Relaxed surfaces of Fe23B6 (Fm-3m)

Miller indices refer to the conventional cell with roughly a = 10.7 Å. A slab's termination, or an adsorbate's site, needn't be the most stable one. Unless it was free, the lattice is the bulk crystal's, which may come from another functional.

A (111) slab (12 B and 46 Fe atoms, net moment 118.7 μB), relaxed in r2SCAN:
58
Lattice="7.542 0 0 -3.771 6.5315 0 0 0 25.0152" pbc="T T F"
Fe -1.742 3.349 7.141
Fe 1.742 3.349 7.141
Fe 0 6.366 7.141
Fe 1.505 0.869 7.322
Fe 6.037 0.869 7.322
Fe 3.771 4.794 7.322
B 0 2.308 7.739
B -1.773 5.378 7.739
B 1.773 5.378 7.739
Fe 3.771 2.177 8.008
Fe 0 4.354 8.481
Fe 0 0 9.308
Fe 2.588 0 9.442
Fe 4.954 0 9.442
Fe -1.294 2.241 9.442
Fe 1.294 2.241 9.442
Fe -2.477 4.29 9.442
Fe 2.477 4.29 9.442
Fe 3.771 2.177 10.403
Fe 0 4.354 10.96
B 2.075 1.198 11.135
B 5.467 1.198 11.135
B 3.771 4.136 11.135
Fe 0 1.488 11.534
Fe -2.482 5.788 11.534
Fe 2.482 5.788 11.534
Fe 3.771 0.127 11.79
Fe 1.995 3.202 11.79
Fe 5.547 3.202 11.79
Fe 1.995 1.152 13.225
Fe 5.547 1.152 13.225
Fe 3.771 4.227 13.225
Fe 0 2.866 13.481
Fe -1.289 5.098 13.481
Fe 1.289 5.098 13.481
B 3.771 0.219 13.88
B 2.075 3.156 13.88
B 5.467 3.156 13.88
Fe 0 0 14.056
Fe 3.771 2.177 14.612
Fe 2.477 0.065 15.574
Fe 5.065 0.065 15.574
Fe 1.294 2.113 15.574
Fe 6.247 2.113 15.574
Fe 2.588 4.354 15.574
Fe 4.954 4.354 15.574
Fe 0 4.354 15.707
Fe 0 0 16.535
Fe 3.771 2.177 17.007
B 0 2.047 17.277
B -1.998 5.508 17.277
B 1.998 5.508 17.277
Fe -1.505 3.486 17.693
Fe 1.505 3.486 17.693
Fe 0 6.092 17.693
Fe 1.742 1.006 17.874
Fe 5.8 1.006 17.874
Fe 3.771 4.52 17.874

A (110) slab (18 B and 69 Fe atoms, net moment 177.5 μB), relaxed in r2SCAN with the first 29 atoms held:
87
Lattice="7.542 0 0 0 10.6659 0 0 0 24.2741" pbc="T T F"
Fe 3.771 5.333 10.841
Fe 1.296 1.833 10.958
Fe 6.246 1.833 10.958
Fe 1.296 8.833 10.958
Fe 6.246 8.833 10.958
Fe 0 4.085 11.427
B 1.699 5.333 11.361
B 5.843 5.333 11.361
Fe 0 6.581 11.427
B 2.072 0 11.734
B 5.47 0 11.734
Fe 3.771 1.248 11.669
Fe 3.771 9.418 11.669
Fe 2.475 3.5 12.137
Fe 5.067 3.5 12.137
Fe 2.475 7.166 12.137
Fe 5.067 7.166 12.137
Fe 0 0 12.254
Fe 2.006 1.248 13.433
Fe 5.536 1.248 13.433
B 3.771 2.402 13.433
Fe 0 2.666 13.433
Fe 1.179 5.333 13.433
Fe 3.771 5.333 13.433
Fe 6.363 5.333 13.433
Fe 0 7.999 13.433
B 3.771 8.263 13.433
Fe 2.006 9.418 13.433
Fe 5.536 9.418 13.433
Fe 0 0 7.268
Fe 2.546 3.522 7.27
Fe 4.996 3.522 7.27
Fe 2.546 7.144 7.27
Fe 4.996 7.144 7.27
B 2.11 0 7.608
B 5.432 0 7.608
Fe 3.771 1.261 7.619
Fe 3.771 9.405 7.619
Fe 0 4.019 7.872
B 1.661 5.333 7.914
B 5.881 5.333 7.914
Fe 0 6.646 7.872
Fe 1.355 1.806 8.366
Fe 6.187 1.806 8.366
Fe 3.771 5.333 8.448
Fe 1.355 8.859 8.366
Fe 6.187 8.859 8.366
Fe 3.771 2.643 9.646
B 0 2.871 9.648
Fe 1.737 4.081 9.636
Fe 5.805 4.081 9.636
Fe 1.737 6.585 9.636
Fe 5.805 6.585 9.636
B 0 7.795 9.648
Fe 3.771 8.023 9.646
Fe 0 0 9.717
Fe 2.608 0 9.673
Fe 4.934 0 9.673
Fe 0 0 14.603
Fe 2.479 3.518 14.724
Fe 5.063 3.518 14.724
Fe 2.479 7.148 14.724
Fe 5.063 7.148 14.724
B 2.072 0 15.101
B 5.47 0 15.101
Fe 3.771 1.263 15.161
Fe 3.771 9.403 15.161
Fe 0 4.113 15.43
Fe 0 6.553 15.43
B 1.706 5.333 15.522
B 5.836 5.333 15.522
Fe 1.314 1.821 15.969
Fe 6.228 1.821 15.969
Fe 1.314 8.845 15.969
Fe 6.228 8.845 15.969
Fe 3.771 5.333 16.226
Fe 0 0 17.078
Fe 3.771 2.541 17.08
B 0 2.861 17.111
Fe 1.774 3.96 17.139
Fe 5.768 3.96 17.139
Fe 1.774 6.706 17.139
Fe 5.768 6.706 17.139
B 0 7.805 17.111
Fe 3.771 8.125 17.08
Fe 2.611 0 17.153
Fe 4.931 0 17.153

A (100) slab (12 B and 46 Fe atoms, net moment 117.1 μB), relaxed in r2SCAN:
58
Lattice="7.542 0 0 0 7.542 0 0 0 24.8059" pbc="T T F"
Fe 3.771 0 7.282
B 0 0 7.7
Fe 2.549 2.4 7.911
Fe 4.993 2.4 7.911
Fe 2.549 5.142 7.911
Fe 4.993 5.142 7.911
Fe 1.783 0 8.497
Fe 5.759 0 8.497
Fe 0 1.886 8.482
Fe 0 5.656 8.482
B 1.676 1.678 9.717
B 5.866 1.678 9.717
Fe 1.224 3.771 9.74
Fe 6.318 3.771 9.74
B 1.676 5.864 9.717
B 5.866 5.864 9.717
Fe 3.771 1.179 9.787
Fe 3.771 3.771 9.755
Fe 3.771 6.362 9.787
Fe 1.756 0 10.993
Fe 5.786 0 10.993
Fe 0 1.77 10.981
Fe 0 5.772 10.981
Fe 2.47 2.472 11.567
Fe 5.072 2.472 11.567
Fe 2.47 5.07 11.567
Fe 5.072 5.07 11.567
B 0 0 12.146
Fe 3.771 0 12.41
Fe 0 3.771 12.396
B 3.771 3.771 12.66
Fe 1.301 1.299 13.239
Fe 6.241 1.299 13.239
Fe 1.301 6.243 13.239
Fe 6.241 6.243 13.239
Fe 3.771 2.001 13.824
Fe 2.015 3.771 13.813
Fe 5.527 3.771 13.813
Fe 3.771 5.541 13.824
Fe 0 2.592 15.019
Fe 0 4.95 15.019
Fe 0 0 15.051
Fe 2.547 0 15.066
Fe 4.995 0 15.066
B 2.095 2.093 15.089
B 5.447 2.093 15.089
B 2.095 5.449 15.089
B 5.447 5.449 15.089
Fe 3.771 1.885 16.324
Fe 1.988 3.771 16.309
Fe 5.554 3.771 16.309
Fe 3.771 5.657 16.324
Fe 1.222 1.371 16.895
Fe 6.32 1.371 16.895
Fe 1.222 6.171 16.895
Fe 6.32 6.171 16.895
B 3.771 3.771 17.106
Fe 0 3.771 17.524
